Relaxed structures from a DFT study of Ge on Si's site next to Si on N's site in Si3N4 (P63/m)

They can include metastable forms, forms that only their symmetry keeps from distorting, and reference structures, such as a clean host or a free molecule. Many lattices were held, and may come from another functional. Learned potentials proposed many of the starting structures, and made any amorphous part.

A supercell with the defect (1 Ge, 47 N and 36 Si atoms, charge +3), relaxed in r2SCAN:
84
Lattice="3.8027 -6.5865 -5.8122 3.8027 6.5865 -5.8122 7.6055 0 5.8122" pbc="T T T"
Ge 7.149 -0.329 -10.89
N 6.299 -1.966 -9.517
N 6.595 2.187 -9.47
N 9.999 -0.201 -9.441
Si 5.391 -1.505 -8.013
Si 10.061 -1.144 -7.974
N 8.965 1.958 -7.988
Si 7.397 2.685 -7.993
N 6.24 -1.957 -6.572
Si 5.224 1.126 -6.574
Si 7.821 -2.668 -6.529
N 10.052 -0.202 -6.522
Si 9.801 1.521 -6.536
N 6.568 2.206 -6.549
N 5.19 -4.578 -5.077
Si 3.613 -3.845 -5.082
N 11.345 -2.286 -5.076
N 3.809 -2.152 -5.101
N 8.637 -2.187 -5.079
Si 5.417 -1.514 -5.1
Si 10.022 -1.148 -5.079
N 5.238 0.204 -5.114
N 8.962 1.948 -5.088
Si 7.395 2.662 -5.091
N 4.839 4.443 -5.086
N 7.625 4.372 -5.076
Si 6.314 5.453 -5.084
Si 12.763 1.217 -3.702
N 3.824 2.173 -3.65
Si 6.019 -5.046 -3.62
N 7.608 -4.392 -3.606
Si 7.817 -2.675 -3.624
N 6.234 -1.975 -3.641
N 10.049 -0.199 -3.637
Si 5.21 1.118 -3.646
Si 9.807 1.522 -3.648
N 6.57 2.191 -3.636
N 11.385 2.227 -3.637
Si 4.129 3.839 -3.591
N 10.035 4.649 -3.599
N 12.844 0.211 -2.258
Si 11.196 -3.92 -2.171
N 3.794 -2.187 -2.193
N 8.636 -2.177 -2.178
N 11.415 -2.2 -2.207
Si 5.395 -1.53 -2.188
Si 10.025 -1.152 -2.186
Si 2.433 -1.133 -2.189
N 5.177 0.186 -2.194
N 8.987 1.985 -2.186
Si 7.387 2.657 -2.185
N 4.855 4.416 -2.164
N 9.003 -6.387 -2.087
N 7.622 4.373 -2.132
Si 9.192 5.078 -2.148
Si 9.846 1.512 -0.781
Si 11.731 3.835 -0.768
Si 8.95 -5.372 -0.654
N 7.579 -4.362 -0.714
N 10.404 -4.415 -0.7
Si 7.808 -2.642 -0.727
N 6.227 -1.954 -0.724
N 2.374 -0.187 -0.722
N 9.969 -0.188 -0.721
Si 5.141 1.111 -0.732
Si 2.222 1.552 -0.714
N 6.577 2.087 -0.746
N 3.808 2.205 -0.734
N 11.432 2.165 -0.744
N 10.102 4.618 -0.648
N 8.626 -2.164 0.724
Si 5.405 -1.522 0.738
Si 10.019 -1.144 0.721
N 5.161 0.193 0.749
N 9.048 2.236 0.723
Si 7.209 2.602 0.732
Si 9.188 4.077 0.729
Si 7.808 -2.64 2.167
N 9.953 -0.177 2.16
Si 5.141 1.114 2.227
Si 9.846 1.523 2.223
N 6.58 2.086 2.215
N 8.64 -2.162 3.618
N 8.996 2.006 3.635

A supercell with the defect (1 Ge, 47 N and 36 Si atoms, charge +3), relaxed in HSE06:
84
Lattice="3.8027 -6.5865 -5.8122 3.8027 6.5865 -5.8122 7.6055 0 5.8122" pbc="T T T"
Ge 7.195 -0.353 -10.893
N 6.303 -1.967 -9.518
N 6.594 2.184 -9.472
N 9.993 -0.2 -9.441
Si 5.391 -1.506 -8.017
Si 10.062 -1.143 -7.973
N 8.963 1.961 -7.986
Si 7.392 2.686 -7.997
N 6.24 -1.959 -6.575
Si 5.223 1.122 -6.579
N 6.563 2.209 -6.551
Si 7.822 -2.669 -6.528
N 10.05 -0.2 -6.522
Si 9.801 1.525 -6.535
N 5.187 -4.582 -5.076
Si 3.609 -3.848 -5.083
N 11.348 -2.286 -5.077
N 3.809 -2.154 -5.102
N 8.639 -2.19 -5.078
Si 5.417 -1.517 -5.102
Si 10.023 -1.147 -5.08
N 5.239 0.202 -5.116
N 8.96 1.949 -5.087
Si 7.393 2.661 -5.092
N 7.625 4.371 -5.075
N 4.832 4.455 -5.086
Si 6.322 5.457 -5.084
Si 12.759 1.218 -3.713
N 3.824 2.171 -3.653
Si 6.017 -5.042 -3.617
N 7.607 -4.393 -3.604
Si 7.818 -2.676 -3.623
N 6.234 -1.977 -3.643
N 10.048 -0.197 -3.639
Si 5.209 1.115 -3.648
Si 9.805 1.524 -3.647
N 6.566 2.194 -3.637
N 11.381 2.23 -3.636
Si 4.128 3.835 -3.587
N 10.034 4.652 -3.597
N 12.846 0.211 -2.265
Si 11.193 -3.919 -2.17
N 3.794 -2.186 -2.194
N 8.636 -2.175 -2.177
N 11.416 -2.2 -2.211
Si 5.394 -1.532 -2.189
Si 10.026 -1.151 -2.187
Si 2.433 -1.132 -2.19
N 5.177 0.186 -2.193
N 8.983 1.985 -2.185
Si 7.384 2.659 -2.184
N 4.857 4.413 -2.162
N 9 -6.386 -2.079
N 7.623 4.374 -2.129
Si 9.193 5.079 -2.145
Si 9.844 1.512 -0.781
Si 11.732 3.83 -0.771
N 7.576 -4.359 -0.712
N 10.404 -4.419 -0.7
Si 7.807 -2.642 -0.726
N 6.226 -1.953 -0.724
N 2.369 -0.187 -0.722
N 9.971 -0.188 -0.722
Si 5.139 1.111 -0.73
Si 2.22 1.555 -0.714
N 6.573 2.09 -0.746
N 3.806 2.204 -0.734
N 11.432 2.162 -0.743
Si 8.946 -5.371 -0.642
N 10.108 4.619 -0.646
N 8.626 -2.163 0.725
Si 5.406 -1.523 0.738
Si 10.021 -1.144 0.72
N 9.045 2.236 0.722
Si 7.205 2.606 0.732
Si 9.192 4.074 0.728
N 5.157 0.193 0.752
Si 7.807 -2.64 2.167
N 9.955 -0.177 2.159
Si 5.14 1.114 2.232
Si 9.844 1.524 2.223
N 6.577 2.087 2.216
N 8.641 -2.163 3.619
N 8.994 2.006 3.635

A supercell with the defect (1 Ge, 47 N and 36 Si atoms, charge +3), relaxed in PBEsol:
84
Lattice="3.8027 -6.5865 -5.8122 3.8027 6.5865 -5.8122 7.6055 0 5.8122" pbc="T T T"
Ge 7.23 -0.286 -10.896
N 6.317 -1.961 -9.509
N 6.582 2.162 -9.474
N 9.991 -0.186 -9.441
Si 5.4 -1.524 -8.015
Si 10.074 -1.13 -7.972
N 8.952 1.969 -7.986
Si 7.374 2.682 -7.996
N 6.251 -1.968 -6.57
Si 5.203 1.111 -6.581
N 6.541 2.209 -6.55
Si 7.839 -2.67 -6.528
N 10.063 -0.184 -6.52
Si 9.795 1.539 -6.535
N 5.175 -4.577 -5.077
Si 3.591 -3.845 -5.082
N 11.355 -2.269 -5.074
N 3.809 -2.154 -5.1
N 8.659 -2.19 -5.078
Si 5.424 -1.528 -5.101
Si 10.035 -1.132 -5.078
N 5.228 0.192 -5.116
N 8.947 1.954 -5.087
Si 7.374 2.661 -5.092
N 7.626 4.369 -5.077
N 4.85 4.46 -5.086
Si 6.33 5.468 -5.085
Si 12.745 1.18 -3.723
N 3.819 2.177 -3.654
Si 6.012 -5.028 -3.617
N 7.607 -4.393 -3.606
Si 7.835 -2.678 -3.624
N 6.244 -1.987 -3.642
N 10.059 -0.184 -3.634
Si 5.193 1.107 -3.648
Si 9.799 1.538 -3.646
N 6.546 2.196 -3.636
N 11.385 2.223 -3.638
Si 4.142 3.844 -3.59
N 10.047 4.639 -3.6
N 12.833 0.195 -2.262
Si 11.176 -3.921 -2.169
N 3.792 -2.19 -2.197
N 8.654 -2.179 -2.178
N 11.415 -2.204 -2.202
Si 5.4 -1.547 -2.189
Si 2.44 -1.12 -2.192
Si 10.038 -1.14 -2.183
N 5.165 0.172 -2.194
N 8.973 1.997 -2.187
Si 7.367 2.663 -2.184
N 4.873 4.419 -2.159
N 8.994 -6.401 -2.084
N 7.625 4.375 -2.131
Si 9.205 5.062 -2.146
Si 9.831 1.527 -0.777
Si 11.745 3.835 -0.768
N 7.58 -4.364 -0.714
N 10.393 -4.441 -0.695
Si 7.825 -2.649 -0.728
N 6.237 -1.965 -0.725
N 2.362 -0.174 -0.723
N 9.969 -0.176 -0.72
Si 5.133 1.098 -0.729
Si 2.216 1.57 -0.718
N 6.566 2.084 -0.745
N 3.809 2.205 -0.734
N 11.424 2.166 -0.742
N 10.122 4.624 -0.654
Si 8.933 -5.407 -0.632
N 8.644 -2.171 0.723
Si 5.414 -1.539 0.738
Si 10.028 -1.133 0.721
N 9.036 2.246 0.722
Si 7.198 2.62 0.733
Si 9.208 4.095 0.729
N 5.147 0.177 0.751
Si 7.825 -2.649 2.166
N 9.951 -0.165 2.158
Si 5.132 1.1 2.232
Si 9.834 1.539 2.219
N 6.569 2.081 2.215
N 8.657 -2.164 3.614
N 8.987 2.02 3.635

A supercell with the defect (1 Ge, 47 N and 36 Si atoms, charge +3), relaxed in RPBE:
84
Lattice="3.8027 -6.5865 -5.8122 3.8027 6.5865 -5.8122 7.6055 0 5.8122" pbc="T T T"
Ge 7.235 -0.261 -10.898
N 6.312 -1.961 -9.506
N 6.584 2.161 -9.476
N 9.99 -0.189 -9.442
Si 5.397 -1.521 -8.015
Si 10.071 -1.134 -7.973
N 8.952 1.963 -7.987
Si 7.377 2.681 -7.997
N 6.25 -1.962 -6.57
Si 5.207 1.112 -6.585
N 6.548 2.203 -6.552
Si 7.836 -2.667 -6.529
N 10.061 -0.188 -6.521
Si 9.794 1.534 -6.535
N 5.177 -4.576 -5.077
Si 3.593 -3.84 -5.082
N 11.354 -2.268 -5.073
N 3.808 -2.15 -5.1
N 8.653 -2.184 -5.078
Si 5.424 -1.523 -5.101
Si 10.031 -1.133 -5.078
N 5.233 0.195 -5.118
N 8.945 1.944 -5.088
Si 7.377 2.657 -5.092
N 4.854 4.45 -5.087
N 7.629 4.366 -5.078
Si 6.329 5.462 -5.084
Si 12.745 1.181 -3.731
N 3.82 2.176 -3.652
Si 6.015 -5.031 -3.616
N 7.609 -4.392 -3.605
Si 7.832 -2.675 -3.624
N 6.244 -1.98 -3.642
N 10.058 -0.187 -3.634
Si 5.196 1.109 -3.648
Si 9.799 1.533 -3.647
N 6.552 2.19 -3.636
N 11.383 2.223 -3.64
Si 4.136 3.846 -3.591
N 10.047 4.646 -3.6
N 12.835 0.196 -2.268
Si 11.179 -3.924 -2.168
N 3.791 -2.19 -2.198
N 8.649 -2.177 -2.178
N 11.413 -2.205 -2.2
Si 5.399 -1.543 -2.189
Si 2.437 -1.123 -2.192
Si 10.034 -1.142 -2.183
N 5.168 0.175 -2.194
N 8.973 1.991 -2.188
Si 7.371 2.659 -2.184
N 4.867 4.423 -2.16
N 8.996 -6.399 -2.078
N 7.623 4.373 -2.133
Si 9.202 5.065 -2.146
Si 9.832 1.525 -0.778
Si 11.74 3.837 -0.768
N 7.578 -4.364 -0.713
N 10.395 -4.442 -0.693
Si 7.822 -2.647 -0.728
N 6.238 -1.958 -0.726
N 2.361 -0.176 -0.722
N 9.961 -0.177 -0.72
Si 5.136 1.1 -0.728
Si 2.219 1.567 -0.717
N 6.574 2.077 -0.743
N 3.811 2.206 -0.732
N 11.425 2.165 -0.745
N 10.117 4.624 -0.657
Si 8.932 -5.407 -0.624
N 8.64 -2.168 0.723
Si 5.414 -1.535 0.738
Si 10.023 -1.132 0.721
N 9.038 2.242 0.723
Si 7.204 2.617 0.734
Si 9.207 4.098 0.729
N 5.15 0.18 0.753
Si 7.821 -2.647 2.166
N 9.943 -0.166 2.159
Si 5.135 1.101 2.235
Si 9.834 1.537 2.22
N 6.577 2.074 2.216
N 8.652 -2.163 3.615
N 8.987 2.015 3.637
